Relaxed point defects in Ga2AsP (P-4m2)

Each is one defect in a periodic cell, named by the atoms that it adds and removes. Nearby atoms may have rearranged, and its site needn't be the most stable one. Unless it was free, the lattice is the bulk crystal's, which may come from another functional.

Ga in place of one As atom (As23Ga49P24, charge -2), relaxed in r2SCAN+rVV10:
96
Lattice="0 7.8322 11.0828 7.8322 -11.7483 0 7.8322 11.7483 0" pbc="T T T"
As 7.831 -7.811 0.025
As 3.907 -3.915 0.002
As 7.832 -3.895 0.008
As 11.756 -3.913 0.001
As 7.834 3.891 0.003
As 7.835 7.815 0.033
Ga 7.833 11.753 0.023
Ga 7.836 -9.85 1.389
Ga 7.837 -5.861 1.428
Ga 3.9 -1.941 1.432
Ga 7.834 -1.947 1.445
Ga 11.771 -1.941 1.433
Ga 3.9 1.937 1.427
Ga 7.835 1.938 1.435
Ga 11.771 1.933 1.427
Ga 3.919 5.87 1.428
Ga 7.838 5.857 1.421
Ga 11.755 5.869 1.429
Ga 7.835 9.86 1.394
P 5.876 -5.87 2.779
P 9.795 -5.869 2.779
P 5.866 -1.956 2.773
P 9.8 -1.955 2.772
P 1.953 1.993 2.775
P 5.871 1.952 2.762
P 9.798 1.954 2.76
P 13.715 1.992 2.779
P 5.878 5.864 2.773
P 9.793 5.865 2.773
P 5.883 9.761 2.788
P 9.786 9.762 2.787
Ga 5.879 -3.912 4.116
Ga 9.788 -3.911 4.115
Ga 1.95 0.009 4.067
Ga 5.872 0.002 4.11
Ga 9.795 0.003 4.107
Ga 13.714 0.008 4.069
Ga 1.973 3.913 4.116
Ga 5.875 3.903 4.102
Ga 9.793 3.905 4.102
Ga 13.698 3.914 4.118
Ga 5.858 7.827 4.115
Ga 9.809 7.829 4.115
As 3.896 0.01 5.521
As 7.834 0 5.545
As 11.767 0.009 5.522
As 0.004 3.918 5.546
As 3.932 3.917 5.547
As 7.833 3.915 5.542
As 11.735 3.92 5.547
As 7.833 7.828 5.542
As 7.832 11.745 5.531
As 7.833 -3.917 5.559
As 3.91 7.824 5.56
As 11.756 7.826 5.56
Ga 7.833 -5.886 6.999
Ga 7.833 -1.953 7
Ga 3.92 1.955 6.972
Ga 7.835 1.959 6.98
Ga 11.75 1.956 6.97
Ga 3.915 5.86 6.982
Ga 7.836 5.873 6.983
Ga 11.756 5.861 6.984
Ga 3.91 9.808 6.965
Ga 7.834 9.792 6.976
Ga 11.756 9.81 6.964
Ga 7.833 13.7 6.971
P 5.852 -1.961 8.302
P 9.812 -1.961 8.303
P 5.873 1.956 8.32
P 9.795 1.955 8.317
P 1.977 5.87 8.305
P 5.876 5.878 8.319
P 9.795 5.878 8.321
P 13.688 5.865 8.309
P 5.869 9.78 8.31
P 9.796 9.781 8.31
P 5.873 13.706 8.316
P 9.793 13.705 8.313
Ga 5.893 -0.017 9.65
Ga 9.77 -0.017 9.648
Ga 1.935 3.924 9.649
Ga 5.875 11.741 9.645
Ga 9.792 11.741 9.644
Ga 5.871 3.917 9.655
Ga 9.794 3.915 9.653
Ga 1.858 7.827 9.683
Ga 5.863 7.83 9.675
Ga 9.802 7.831 9.675
Ga 13.809 7.825 9.682
Ga 5.901 15.671 9.655
As 3.896 7.829 11.056
As 7.832 7.827 11.082
As 11.769 7.828 11.054
As 3.913 11.742 11.078
As 11.751 11.74 11.081
